Relaxed surfaces of ZnCu11Ga4 (Cm)

Miller indices refer to the conventional cell with roughly a = 10.4 Å, b = 8.4 Å, c = 4.5 Å, beta = 90.1°. A slab's termination, or an adsorbate's site, needn't be the most stable one. Unless it was free, the lattice is the bulk crystal's, which may come from another functional.

A (001) slab (22 Cu, 8 Ga and 2 Zn atoms), relaxed in RPBE with the first 16 atoms held:
32
Lattice="6.8269 0 0 -1.4324 6.675 0 0 0 21.9713" pbc="T T F"
Ga 1.422 1.707 5.872
Cu -0.694 3.361 5.942
Ga 4.024 4.927 5.872
Cu 1.963 6.648 5.942
Zn 5.773 0.851 6.384
Cu 3.743 2.492 6.586
Cu 1.664 4.172 6.597
Cu -0.429 5.864 6.581
Cu 2.38 0.827 8.147
Cu 5.086 4.174 8.147
Cu 0.311 2.513 8.158
Cu 3.003 5.843 8.158
Cu 2.684 3.348 8.93
Ga 0.624 5.013 8.928
Cu 6.824 0.002 8.983
Ga 4.715 1.707 8.974
Ga 1.398 1.684 10.489
Cu -0.702 3.342 10.55
Ga 4.041 4.955 10.489
Cu 1.98 6.661 10.55
Cu 1.665 4.172 11.237
Cu -0.406 5.845 11.245
Zn 5.79 0.838 11.318
Cu 3.734 2.5 11.273
Cu 2.377 0.839 12.871
Cu 0.31 2.509 12.887
Cu 5.073 4.175 12.871
Cu 3.006 5.846 12.887
Cu 6.826 0.001 13.514
Cu 2.684 3.348 13.475
Ga 0.624 5.013 13.53
Ga 4.734 1.692 13.66

A (001) slab (22 Cu, 8 Ga and 2 Zn atoms), relaxed in RPBE with the first 16 atoms held:
32
Lattice="6.8269 0 0 -1.4324 6.675 0 0 0 21.9713" pbc="T T F"
Ga 4.733 1.692 5.797
Cu 6.826 0.001 5.928
Ga 0.624 5.013 5.909
Cu 2.684 3.348 5.963
Cu 2.378 0.837 6.599
Cu 0.308 2.513 6.581
Cu 5.075 4.174 6.599
Cu 3.003 5.846 6.581
Zn 5.805 0.826 8.124
Cu 3.721 2.51 8.16
Cu 1.664 4.172 8.185
Cu -0.403 5.843 8.18
Ga 1.397 1.685 8.983
Cu -0.703 3.336 8.975
Ga 4.04 4.956 8.983
Cu 1.985 6.662 8.975
Ga 0.624 5.013 10.538
Cu 6.808 0.015 10.574
Ga 4.739 1.687 10.559
Cu 2.7 3.336 10.582
Cu 2.374 0.827 11.26
Cu 0.313 2.497 11.252
Cu 5.084 4.18 11.26
Cu 3.019 5.845 11.252
Cu 3.751 2.486 12.894
Cu 1.665 4.172 12.853
Cu -0.421 5.858 12.887
Zn 5.777 0.849 13.154
Cu -0.689 3.36 13.484
Cu 1.965 6.644 13.484
Ga 1.427 1.705 13.557
Ga 4.027 4.922 13.557

A (001) slab with H added as an adsorbate (22 Cu, 8 Ga, 1 H and 2 Zn atoms), relaxed in RPBE with the first 16 atoms held:
33
Lattice="6.8269 0 0 -1.4324 6.675 0 0 0 21.9713" pbc="T T F"
Ga 1.422 1.707 5.872
Cu -0.694 3.361 5.942
Ga 4.024 4.927 5.872
Cu 1.963 6.648 5.942
Zn 5.773 0.851 6.384
Cu 3.743 2.492 6.586
Cu 1.664 4.172 6.597
Cu -0.429 5.864 6.581
Cu 2.38 0.827 8.147
Cu 5.086 4.174 8.147
Cu 0.311 2.513 8.158
Cu 3.003 5.843 8.158
Cu 2.684 3.348 8.93
Ga 0.624 5.013 8.928
Cu 6.824 0.002 8.983
Ga 4.715 1.707 8.974
Ga 1.4 1.682 10.478
Ga 4.048 4.96 10.501
Cu -0.691 3.331 10.593
Cu 1.975 6.674 10.594
Cu 1.674 4.172 11.225
Cu -0.406 5.852 11.22
Zn 5.802 0.839 11.308
Cu 3.73 2.512 11.264
Cu 2.406 0.862 12.92
Cu 0.317 2.543 12.945
Cu 5.104 4.223 12.901
Cu 3.045 5.895 12.924
Cu 0.036 0.038 13.528
Cu 2.722 3.404 13.464
Ga 0.661 5.03 13.489
Ga 4.734 1.739 13.628
H 1.117 1.385 13.954

A (001) slab with H added as an adsorbate (22 Cu, 8 Ga, 1 H and 2 Zn atoms), relaxed in RPBE with the first 16 atoms held:
33
Lattice="6.8269 0 0 -1.4324 6.675 0 0 0 21.9713" pbc="T T F"
Ga 4.733 1.692 5.797
Cu 6.826 0.001 5.928
Ga 0.624 5.013 5.909
Cu 2.684 3.348 5.963
Cu 2.378 0.837 6.599
Cu 0.308 2.513 6.581
Cu 5.075 4.174 6.599
Cu 3.003 5.846 6.581
Zn 5.805 0.826 8.124
Cu 3.721 2.51 8.16
Cu 1.664 4.172 8.185
Cu -0.403 5.843 8.18
Ga 1.397 1.685 8.983
Cu -0.703 3.336 8.975
Ga 4.04 4.956 8.983
Cu 1.985 6.662 8.975
Ga 0.628 5.012 10.532
Cu -0.003 0.011 10.624
Ga 4.751 1.69 10.576
Cu 2.696 3.34 10.626
Cu 2.391 0.824 11.25
Cu 0.315 2.509 11.239
Cu 5.1 4.184 11.241
Cu 3.015 5.848 11.233
Cu 3.807 2.533 12.932
Cu 1.706 4.194 12.917
Cu -0.399 5.906 12.952
Zn 5.829 0.909 13.189
Cu 3.458 0.017 13.469
Ga 1.485 1.724 13.518
Cu -0.645 3.417 13.507
Ga 4.052 4.98 13.512
H 0.439 4.76 13.955

A (001) slab with H added as an adsorbate (22 Cu, 8 Ga, 1 H and 2 Zn atoms), relaxed in RPBE with the first 16 atoms held:
33
Lattice="6.8269 0 0 -1.4324 6.675 0 0 0 21.9713" pbc="T T F"
Ga 4.733 1.692 5.797
Cu 6.826 0.001 5.928
Ga 0.624 5.013 5.909
Cu 2.684 3.348 5.963
Cu 2.378 0.837 6.599
Cu 0.308 2.513 6.581
Cu 5.075 4.174 6.599
Cu 3.003 5.846 6.581
Zn 5.805 0.826 8.124
Cu 3.721 2.51 8.16
Cu 1.664 4.172 8.185
Cu -0.403 5.843 8.18
Ga 1.397 1.685 8.983
Cu -0.703 3.336 8.975
Ga 4.04 4.956 8.983
Cu 1.985 6.662 8.975
Ga 0.628 5.01 10.532
Cu 6.818 0.007 10.618
Ga 4.747 1.681 10.578
Cu 2.699 3.336 10.62
Cu 2.385 0.818 11.248
Cu 0.312 2.503 11.238
Cu 5.095 4.172 11.248
Cu 3.013 5.845 11.238
Cu 3.771 2.47 12.941
Cu 1.701 4.143 12.898
Cu -0.454 5.884 12.932
Zn 5.764 0.859 13.215
Ga 1.431 1.695 13.515
Cu -0.657 3.385 13.494
Ga 4.038 4.92 13.515
Cu 1.947 6.607 13.494
H 0.636 5.003 13.922

A (001) slab with H added as an adsorbate (22 Cu, 8 Ga, 1 H and 2 Zn atoms), relaxed in RPBE with the first 16 atoms held:
33
Lattice="6.8269 0 0 -1.4324 6.675 0 0 0 21.9713" pbc="T T F"
Ga 1.422 1.707 5.872
Cu -0.694 3.361 5.942
Ga 4.024 4.927 5.872
Cu 1.963 6.648 5.942
Zn 5.773 0.851 6.384
Cu 3.743 2.492 6.586
Cu 1.664 4.172 6.597
Cu -0.429 5.864 6.581
Cu 2.38 0.827 8.147
Cu 5.086 4.174 8.147
Cu 0.311 2.513 8.158
Cu 3.003 5.843 8.158
Cu 2.684 3.348 8.93
Ga 0.624 5.013 8.928
Cu 6.824 0.002 8.983
Ga 4.715 1.707 8.974
Ga 1.389 1.69 10.48
Cu -0.709 3.346 10.512
Ga 4.034 4.962 10.48
Cu 1.975 6.667 10.511
Cu 3.729 2.503 11.241
Zn 5.778 0.847 11.294
Cu 1.637 4.195 11.325
Cu -0.39 5.833 11.352
Cu 2.374 0.839 12.828
Cu 0.306 2.529 12.841
Cu 5.073 4.179 12.827
Cu 2.986 5.846 12.842
Cu 6.778 0.041 13.494
Cu 2.711 3.327 13.456
Ga 4.727 1.698 13.645
Ga 0.622 5.017 13.746
H 0.543 5.075 15.329

A (001) slab with CH3 added as an adsorbate (1 C, 22 Cu, 8 Ga, 3 H and 2 Zn atoms), relaxed in RPBE with the first 16 atoms held:
36
Lattice="6.8269 0 0 -1.4324 6.675 0 0 0 21.9713" pbc="T T F"
Ga 1.422 1.707 5.872
Cu -0.694 3.361 5.942
Ga 4.024 4.927 5.872
Cu 1.963 6.648 5.942
Zn 5.773 0.851 6.384
Cu 3.743 2.492 6.586
Cu 1.664 4.172 6.597
Cu -0.429 5.864 6.581
Cu 2.38 0.827 8.147
Cu 5.086 4.174 8.147
Cu 0.311 2.513 8.158
Cu 3.003 5.843 8.158
Cu 2.684 3.348 8.93
Ga 0.624 5.013 8.928
Cu 6.824 0.002 8.983
Ga 4.715 1.707 8.974
Ga 1.383 1.677 10.494
Cu -0.706 3.332 10.514
Ga 4.045 4.971 10.494
Cu 1.988 6.666 10.514
Cu 1.658 4.178 11.21
Cu -0.404 5.844 11.221
Cu 3.733 2.5 11.319
Zn 5.73 0.886 11.444
Cu 2.422 0.832 12.845
Cu 5.09 4.131 12.845
Cu 0.315 2.5 12.869
Cu 3.016 5.842 12.87
Cu 2.675 3.354 13.443
Ga 0.634 5.005 13.52
Cu -1.386 6.636 13.488
Ga 4.739 1.688 14.003
C 4.758 1.67 16.032
H 4.251 0.762 16.384
H 5.796 1.676 16.389
H 4.235 2.557 16.413

A (001) slab with CH3 added as an adsorbate (1 C, 22 Cu, 8 Ga, 3 H and 2 Zn atoms), relaxed in RPBE with the first 16 atoms held:
36
Lattice="6.8269 0 0 -1.4324 6.675 0 0 0 21.9713" pbc="T T F"
Ga 4.733 1.692 5.797
Cu 6.826 0.001 5.928
Ga 0.624 5.013 5.909
Cu 2.684 3.348 5.963
Cu 2.378 0.837 6.599
Cu 0.308 2.513 6.581
Cu 5.075 4.174 6.599
Cu 3.003 5.846 6.581
Zn 5.805 0.826 8.124
Cu 3.721 2.51 8.16
Cu 1.664 4.172 8.185
Cu -0.403 5.843 8.18
Ga 1.397 1.685 8.983
Cu -0.703 3.336 8.975
Ga 4.04 4.956 8.983
Cu 1.985 6.662 8.975
Cu 6.812 0.014 10.523
Cu 2.693 3.337 10.542
Ga 0.625 5.016 10.545
Ga 4.732 1.686 10.551
Cu 5.079 4.181 11.238
Cu 3.021 5.842 11.224
Cu 0.327 2.476 11.333
Cu 2.343 0.854 11.354
Cu 1.667 4.138 12.833
Cu 3.715 2.486 12.856
Cu -0.412 5.879 12.864
Zn 5.828 0.864 13.054
Cu 2.01 6.622 13.449
Cu -0.725 3.387 13.458
Ga 4.024 4.931 13.55
Ga 1.474 1.727 13.966
C 1.396 1.708 15.999
H 1.125 0.702 16.343
H 2.388 1.976 16.386
H 0.655 2.433 16.358

A (401) slab (44 Cu, 16 Ga and 4 Zn atoms), relaxed in RPBE with the first 32 atoms held:
64
Lattice="8.5823 0 0 -4.2912 10.7384 0 0 0 21.8384" pbc="T T F"
Cu 0 1.2 9.385
Cu 4.291 1.187 9.401
Cu 0 3.863 9.399
Cu 4.291 3.916 9.385
Zn 0 6.512 9.399
Cu 4.291 6.573 9.38
Ga 0 9.268 9.445
Ga 4.291 9.284 9.378
Ga 2.188 2.539 10.116
Ga 6.394 2.539 10.116
Cu -2.153 7.909 10.134
Cu 2.153 7.909 10.134
Cu -2.152 10.611 10.134
Cu 2.152 10.611 10.134
Cu 2.15 5.239 10.151
Cu 6.432 5.239 10.151
Zn 0 2.454 11.707
Cu 4.291 2.515 11.688
Ga 4.291 5.226 11.687
Cu 0 7.867 11.71
Cu 4.291 7.88 11.694
Cu 4.291 10.544 11.708
Cu 0 10.596 11.693
Ga 0 5.21 11.753
Cu 2.153 3.851 12.442
Cu 6.43 3.851 12.442
Cu -2.152 6.553 12.442
Cu 2.152 6.553 12.442
Ga -2.103 9.219 12.425
Ga 2.103 9.219 12.425
Cu 2.15 1.181 12.46
Cu 6.432 1.181 12.46
Zn 0 10.57 7.029
Ga 0 2.545 7.117
Ga 4.291 2.595 7.118
Cu 0 5.213 7.2
Cu 4.291 5.221 7.206
Cu 0 7.925 7.221
Cu 4.291 7.964 7.204
Cu 4.291 10.62 7.196
Ga -2.166 6.565 7.475
Ga 2.166 6.565 7.475
Cu 2.159 1.211 7.759
Cu 6.423 1.211 7.759
Cu 2.14 3.901 7.777
Cu 6.442 3.901 7.777
Cu -2.14 9.276 7.81
Cu 2.14 9.276 7.81
Cu 4.291 3.859 14.045
Cu 0 9.219 14.035
Cu 0 3.869 14.101
Cu 0 6.534 14.062
Cu 4.291 6.524 14.063
Ga 4.291 1.192 14.231
Ga 0 1.229 14.406
Zn 4.291 9.135 14.514
Cu 2.157 2.546 14.62
Cu 6.426 2.546 14.62
Cu -2.112 7.863 14.631
Cu 2.112 7.863 14.631
Cu -2.143 10.542 14.618
Cu 2.143 10.542 14.618
Ga 2.149 5.206 14.717
Ga 6.434 5.206 14.717

A (401) slab with H added as an adsorbate (44 Cu, 16 Ga, 1 H and 4 Zn atoms), relaxed in RPBE with the first 32 atoms held:
65
Lattice="8.5823 0 0 -4.2912 10.7384 0 0 0 21.8384" pbc="T T F"
Ga 2.149 5.206 5.871
Ga 6.434 5.206 5.871
Cu 2.157 2.546 5.968
Cu 6.426 2.546 5.968
Cu -2.112 7.863 5.958
Cu 2.112 7.863 5.958
Cu -2.143 10.542 5.97
Cu 2.143 10.542 5.97
Zn 4.291 9.135 6.074
Ga 0 1.229 6.182
Ga 4.291 1.192 6.357
Cu 0 3.869 6.487
Cu 4.291 3.859 6.543
Cu 0 6.534 6.527
Cu 4.291 6.524 6.525
Cu 0 9.219 6.553
Cu 2.15 1.181 8.128
Cu 6.432 1.181 8.128
Cu 2.153 3.851 8.146
Cu 6.43 3.851 8.146
Cu -2.152 6.553 8.146
Cu 2.152 6.553 8.146
Ga -2.103 9.219 8.164
Ga 2.103 9.219 8.164
Ga 0 5.21 8.835
Zn 0 2.454 8.881
Cu 4.291 2.515 8.9
Ga 4.291 5.226 8.901
Cu 0 7.867 8.879
Cu 4.291 7.88 8.895
Cu 4.291 10.544 8.881
Cu 0 10.596 8.895
Cu 2.142 5.239 10.447
Cu -2.154 10.587 10.449
Ga 2.188 2.497 10.513
Ga 6.387 2.473 10.531
Cu 6.432 5.206 10.452
Cu -2.149 7.868 10.479
Cu 2.149 7.887 10.508
Cu 2.147 10.578 10.461
Cu -0.006 1.169 11.13
Cu -0.005 3.853 11.104
Cu 4.279 3.887 11.131
Zn -0.012 6.506 11.139
Cu 4.294 6.527 11.131
Ga -0.009 9.273 11.139
Cu 4.285 1.146 11.166
Ga 4.289 9.251 11.189
Cu 2.093 1.176 12.823
Cu 2.122 3.903 12.775
Cu 6.413 3.855 12.795
Cu -2.208 9.25 12.774
Cu 2.097 9.231 12.835
Cu 6.374 1.172 12.884
Ga -2.188 6.505 13.076
Ga 2.124 6.55 13.119
Cu -0.029 5.19 13.328
Cu 4.258 5.197 13.33
Cu -0.068 7.885 13.322
Cu 4.279 7.873 13.325
Ga -0.006 2.558 13.406
Ga 4.232 2.584 13.435
Cu 4.245 10.605 13.388
Zn -0.127 10.543 13.547
H 2.564 10.543 13.876

A (401) slab with H added as an adsorbate (44 Cu, 16 Ga, 1 H and 4 Zn atoms), relaxed in RPBE with the first 32 atoms held:
65
Lattice="8.5823 0 0 -4.2912 10.7384 0 0 0 21.8384" pbc="T T F"
Ga 2.149 5.206 5.871
Ga 6.434 5.206 5.871
Cu 2.157 2.546 5.968
Cu 6.426 2.546 5.968
Cu -2.112 7.863 5.958
Cu 2.112 7.863 5.958
Cu -2.143 10.542 5.97
Cu 2.143 10.542 5.97
Zn 4.291 9.135 6.074
Ga 0 1.229 6.182
Ga 4.291 1.192 6.357
Cu 0 3.869 6.487
Cu 4.291 3.859 6.543
Cu 0 6.534 6.527
Cu 4.291 6.524 6.525
Cu 0 9.219 6.553
Cu 2.15 1.181 8.128
Cu 6.432 1.181 8.128
Cu 2.153 3.851 8.146
Cu 6.43 3.851 8.146
Cu -2.152 6.553 8.146
Cu 2.152 6.553 8.146
Ga -2.103 9.219 8.164
Ga 2.103 9.219 8.164
Ga 0 5.21 8.835
Zn 0 2.454 8.881
Cu 4.291 2.515 8.9
Ga 4.291 5.226 8.901
Cu 0 7.867 8.879
Cu 4.291 7.88 8.895
Cu 4.291 10.544 8.881
Cu 0 10.596 8.895
Cu 6.442 5.227 10.445
Ga 2.195 2.499 10.497
Ga 6.407 2.498 10.504
Cu 2.167 5.225 10.457
Cu -2.148 7.875 10.516
Cu 2.139 7.858 10.465
Cu -2.153 10.575 10.49
Cu 2.143 10.59 10.458
Cu 4.302 1.169 11.142
Cu 0.019 3.843 11.124
Cu 4.31 3.887 11.147
Zn 0.017 6.497 11.147
Ga 4.271 9.241 11.127
Ga -0.005 9.275 11.141
Cu 0.01 1.154 11.158
Cu 4.299 6.556 11.182
Cu 2.163 9.237 12.738
Cu 2.205 1.212 12.809
Cu 6.474 1.168 12.815
Cu 2.185 3.893 12.796
Cu 6.48 3.861 12.79
Cu -2.086 9.264 12.829
Ga -2.117 6.484 13.053
Ga 2.206 6.542 13.095
Cu 0.046 7.877 13.321
Ga 0.044 2.524 13.428
Ga 4.339 2.578 13.447
Cu 0.049 5.176 13.351
Cu 4.332 5.198 13.351
Cu 4.347 7.918 13.385
Cu 4.331 10.603 13.373
Zn 0.073 10.567 13.542
H -3.352 9.283 14.039

A (401) slab with H added as an adsorbate (44 Cu, 16 Ga, 1 H and 4 Zn atoms), relaxed in RPBE with the first 32 atoms held:
65
Lattice="8.5823 0 0 -4.2912 10.7384 0 0 0 21.8384" pbc="T T F"
Zn 0 10.57 5.779
Ga 0 2.545 5.867
Ga 4.291 2.595 5.868
Cu 0 5.213 5.95
Cu 4.291 10.62 5.946
Cu 4.291 5.221 5.956
Cu 0 7.925 5.971
Cu 4.291 7.964 5.954
Ga -2.166 6.565 6.225
Ga 2.166 6.565 6.225
Cu 2.159 1.211 6.509
Cu 6.423 1.211 6.509
Cu 2.14 3.901 6.527
Cu 6.442 3.901 6.527
Cu -2.14 9.276 6.56
Cu 2.14 9.276 6.56
Cu 0 1.2 8.135
Cu 0 3.863 8.149
Cu 4.291 3.916 8.135
Zn 0 6.512 8.149
Cu 4.291 6.573 8.13
Ga 4.291 9.284 8.128
Cu 4.291 1.187 8.151
Ga 0 9.268 8.195
Ga 2.188 2.539 8.866
Ga 6.394 2.539 8.866
Cu 2.15 5.239 8.901
Cu 6.432 5.239 8.901
Cu -2.153 7.909 8.884
Cu 2.153 7.909 8.884
Cu -2.152 10.611 8.884
Cu 2.152 10.611 8.884
Cu 4.291 7.927 10.442
Zn 0.002 2.465 10.549
Cu 4.294 2.51 10.464
Ga 4.292 5.273 10.464
Cu 0.004 7.918 10.476
Cu 0 10.597 10.491
Cu 4.292 10.574 10.497
Ga 0.006 5.276 10.572
Cu 2.156 1.201 11.11
Cu 6.432 1.204 11.106
Cu 2.162 3.872 11.108
Cu 6.433 3.877 11.106
Cu -2.151 6.594 11.12
Cu 2.159 6.595 11.132
Ga -2.149 9.241 11.176
Ga 2.15 9.246 11.176
Cu 0.024 3.906 12.848
Cu 4.308 3.868 12.751
Cu 4.339 6.573 12.812
Cu 0.029 9.28 12.831
Cu 0.035 6.564 12.868
Ga 4.321 1.209 12.99
Ga 0.026 1.273 13.195
Zn 4.34 9.171 13.218
Cu 2.185 2.569 13.299
Cu 6.45 2.562 13.291
Cu -2.139 10.63 13.321
Cu 2.203 10.607 13.321
Ga 2.208 5.22 13.407
Ga 6.426 5.201 13.401
Cu -2.064 7.882 13.398
Cu 2.171 7.893 13.356
H -0.354 7.947 13.876

A (401) slab (44 Cu, 16 Ga and 4 Zn atoms), relaxed in RPBE with the first 32 atoms held:
64
Lattice="8.5823 0 0 -4.2912 10.7384 0 0 0 21.8384" pbc="T T F"
Zn 0 10.57 5.779
Ga 0 2.545 5.867
Ga 4.291 2.595 5.868
Cu 0 5.213 5.95
Cu 4.291 10.62 5.946
Cu 4.291 5.221 5.956
Cu 0 7.925 5.971
Cu 4.291 7.964 5.954
Ga -2.166 6.565 6.225
Ga 2.166 6.565 6.225
Cu 2.159 1.211 6.509
Cu 6.423 1.211 6.509
Cu 2.14 3.901 6.527
Cu 6.442 3.901 6.527
Cu -2.14 9.276 6.56
Cu 2.14 9.276 6.56
Cu 0 1.2 8.135
Cu 0 3.863 8.149
Cu 4.291 3.916 8.135
Zn 0 6.512 8.149
Cu 4.291 6.573 8.13
Ga 4.291 9.284 8.128
Cu 4.291 1.187 8.151
Ga 0 9.268 8.195
Ga 2.188 2.539 8.866
Ga 6.394 2.539 8.866
Cu 2.15 5.239 8.901
Cu 6.432 5.239 8.901
Cu -2.153 7.909 8.884
Cu 2.153 7.909 8.884
Cu -2.152 10.611 8.884
Cu 2.152 10.611 8.884
Cu 4.291 2.527 10.472
Ga 0 5.251 10.54
Ga 4.291 5.277 10.457
Cu -0.001 7.919 10.481
Cu 4.291 7.936 10.455
Cu 0 10.626 10.457
Cu 4.291 10.576 10.492
Zn 0 2.447 10.554
Cu 2.161 1.2 11.133
Cu 6.421 1.2 11.133
Cu 2.152 3.883 11.129
Cu 6.431 3.884 11.129
Cu -2.153 6.59 11.115
Cu 2.151 6.589 11.116
Ga -2.144 9.249 11.182
Ga 2.144 9.249 11.181
Cu 0.002 3.896 12.845
Cu 4.293 3.89 12.767
Cu 0.002 6.58 12.791
Cu 4.293 6.578 12.786
Cu 0.002 9.268 12.781
Ga 4.292 1.224 12.984
Ga 0.001 1.261 13.211
Cu 2.16 2.575 13.318
Cu 6.426 2.575 13.317
Zn 4.293 9.18 13.293
Cu -2.142 10.596 13.35
Cu 2.146 10.595 13.35
Ga 2.156 5.247 13.424
Ga 6.432 5.248 13.424
Cu -2.111 7.889 13.359
Cu 2.115 7.889 13.359

A (401) slab with CH3 added as an adsorbate (1 C, 44 Cu, 16 Ga, 3 H and 4 Zn atoms), relaxed in RPBE with the first 32 atoms held:
68
Lattice="8.5823 0 0 -4.2912 10.7384 0 0 0 21.8384" pbc="T T F"
Ga 2.149 5.206 5.871
Ga 6.434 5.206 5.871
Cu 2.157 2.546 5.968
Cu 6.426 2.546 5.968
Cu -2.112 7.863 5.958
Cu 2.112 7.863 5.958
Cu -2.143 10.542 5.97
Cu 2.143 10.542 5.97
Zn 4.291 9.135 6.074
Ga 0 1.229 6.182
Ga 4.291 1.192 6.357
Cu 0 3.869 6.487
Cu 4.291 3.859 6.543
Cu 0 6.534 6.527
Cu 4.291 6.524 6.525
Cu 0 9.219 6.553
Cu 2.15 1.181 8.128
Cu 6.432 1.181 8.128
Cu 2.153 3.851 8.146
Cu 6.43 3.851 8.146
Cu -2.152 6.553 8.146
Cu 2.152 6.553 8.146
Ga -2.103 9.219 8.164
Ga 2.103 9.219 8.164
Ga 0 5.21 8.835
Zn 0 2.454 8.881
Cu 4.291 2.515 8.9
Ga 4.291 5.226 8.901
Cu 0 7.867 8.879
Cu 4.291 7.88 8.895
Cu 4.291 10.544 8.881
Cu 0 10.596 8.895
Ga 2.193 2.492 10.485
Ga 6.39 2.492 10.485
Cu 2.161 5.217 10.455
Cu 6.421 5.216 10.455
Cu -2.147 7.86 10.474
Cu 2.147 7.86 10.475
Cu -2.141 10.585 10.456
Cu 2.141 10.585 10.457
Cu 0 1.174 11.13
Cu 0 3.842 11.122
Cu 4.291 6.54 11.135
Ga 0 9.262 11.124
Cu 4.291 3.823 11.246
Zn 0 6.494 11.166
Ga 4.291 9.255 11.186
Cu 4.291 1.187 11.261
Cu 2.163 1.184 12.795
Cu 6.419 1.184 12.795
Cu 2.153 3.87 12.767
Cu 6.43 3.869 12.767
Cu -2.143 9.243 12.77
Cu 2.143 9.243 12.77
Ga -2.156 6.536 13.097
Ga 2.156 6.536 13.098
Cu 4.291 5.237 13.314
Ga 0 2.518 13.444
Cu 0 5.165 13.364
Cu 0 7.889 13.352
Cu 4.291 7.934 13.352
Cu 4.291 10.606 13.362
Zn 0 10.532 13.519
Ga 4.292 2.62 13.825
C 4.287 2.555 15.859
H 5.172 2.011 16.212
H 3.377 2.051 16.207
H 4.309 3.581 16.25

A (401) slab with CH3 added as an adsorbate (1 C, 44 Cu, 16 Ga, 3 H and 4 Zn atoms), relaxed in RPBE with the first 32 atoms held:
68
Lattice="8.5823 0 0 -4.2912 10.7384 0 0 0 21.8384" pbc="T T F"
Ga 2.149 5.206 5.871
Ga 6.434 5.206 5.871
Cu 2.157 2.546 5.968
Cu 6.426 2.546 5.968
Cu -2.112 7.863 5.958
Cu 2.112 7.863 5.958
Cu -2.143 10.542 5.97
Cu 2.143 10.542 5.97
Zn 4.291 9.135 6.074
Ga 0 1.229 6.182
Ga 4.291 1.192 6.357
Cu 0 3.869 6.487
Cu 4.291 3.859 6.543
Cu 0 6.534 6.527
Cu 4.291 6.524 6.525
Cu 0 9.219 6.553
Cu 2.15 1.181 8.128
Cu 6.432 1.181 8.128
Cu 2.153 3.851 8.146
Cu 6.43 3.851 8.146
Cu -2.152 6.553 8.146
Cu 2.152 6.553 8.146
Ga -2.103 9.219 8.164
Ga 2.103 9.219 8.164
Ga 0 5.21 8.835
Zn 0 2.454 8.881
Cu 4.291 2.515 8.9
Ga 4.291 5.226 8.901
Cu 0 7.867 8.879
Cu 4.291 7.88 8.895
Cu 4.291 10.544 8.881
Cu 0 10.596 8.895
Ga 2.18 2.5 10.498
Ga 6.404 2.5 10.498
Cu 2.162 5.228 10.46
Cu 6.422 5.229 10.46
Cu -2.151 7.855 10.46
Cu 2.152 7.854 10.459
Cu -2.154 10.589 10.455
Cu 2.156 10.59 10.454
Cu 4.293 1.172 11.133
Cu 0.002 3.839 11.124
Zn 0.001 6.496 11.148
Ga 0.001 9.269 11.1
Cu 0.001 1.118 11.227
Cu 4.293 3.888 11.151
Ga 4.292 9.238 11.162
Cu 4.292 6.587 11.253
Cu -2.096 9.235 12.7
Cu 2.103 9.234 12.699
Cu 2.156 1.178 12.8
Cu 6.434 1.176 12.8
Cu 2.146 3.873 12.797
Cu 6.443 3.871 12.797
Ga -2.162 6.518 13.053
Ga 2.169 6.52 13.053
Cu 0.004 5.179 13.347
Cu 0.004 7.884 13.328
Ga 0.004 2.521 13.434
Ga 4.295 2.563 13.45
Cu 4.295 5.181 13.366
Cu 4.296 7.98 13.496
Cu 4.296 10.526 13.48
Zn 0.005 10.555 13.521
C 4.332 9.342 15.223
H 4.265 8.279 15.544
H -3.317 9.732 15.648
H 3.457 9.837 15.665

A (401) slab (44 Cu, 16 Ga and 4 Zn atoms), relaxed in RPBE with the first 32 atoms held:
64
Lattice="8.5823 0 0 -4.2912 10.7384 0 0 0 21.8384" pbc="T T F"
Ga 2.149 5.206 5.871
Ga 6.434 5.206 5.871
Cu 2.157 2.546 5.968
Cu 6.426 2.546 5.968
Cu -2.112 7.863 5.958
Cu 2.112 7.863 5.958
Cu -2.143 10.542 5.97
Cu 2.143 10.542 5.97
Zn 4.291 9.135 6.074
Ga 0 1.229 6.182
Ga 4.291 1.192 6.357
Cu 0 3.869 6.487
Cu 4.291 3.859 6.543
Cu 0 6.534 6.527
Cu 4.291 6.524 6.525
Cu 0 9.219 6.553
Cu 2.15 1.181 8.128
Cu 6.432 1.181 8.128
Cu 2.153 3.851 8.146
Cu 6.43 3.851 8.146
Cu -2.152 6.553 8.146
Cu 2.152 6.553 8.146
Ga -2.103 9.219 8.164
Ga 2.103 9.219 8.164
Ga 0 5.21 8.835
Zn 0 2.454 8.881
Cu 4.291 2.515 8.9
Ga 4.291 5.226 8.901
Cu 0 7.867 8.879
Cu 4.291 7.88 8.895
Cu 4.291 10.544 8.881
Cu 0 10.596 8.895
Ga 2.185 2.492 10.501
Ga 6.397 2.491 10.501
Cu 2.149 5.22 10.46
Cu 6.434 5.22 10.46
Cu -2.151 7.859 10.48
Cu 2.151 7.859 10.48
Cu -2.154 10.577 10.463
Cu 2.154 10.577 10.463
Cu 0 1.168 11.142
Cu 4.291 1.158 11.141
Cu 0 3.845 11.132
Ga 0 9.273 11.143
Cu 4.291 3.868 11.155
Zn 0 6.508 11.166
Cu 4.291 6.524 11.161
Ga 4.291 9.242 11.2
Cu 2.165 1.166 12.819
Cu 6.417 1.166 12.82
Cu 2.145 3.868 12.797
Cu 6.438 3.868 12.798
Cu -2.142 9.238 12.782
Cu 2.142 9.238 12.782
Ga -2.163 6.524 13.102
Ga 2.162 6.524 13.102
Ga 0 2.508 13.44
Cu 0 5.176 13.361
Cu 4.291 5.183 13.355
Cu 0 7.891 13.355
Cu 4.291 7.913 13.36
Cu 4.291 10.594 13.367
Ga 4.292 2.557 13.469
Zn 0 10.538 13.571
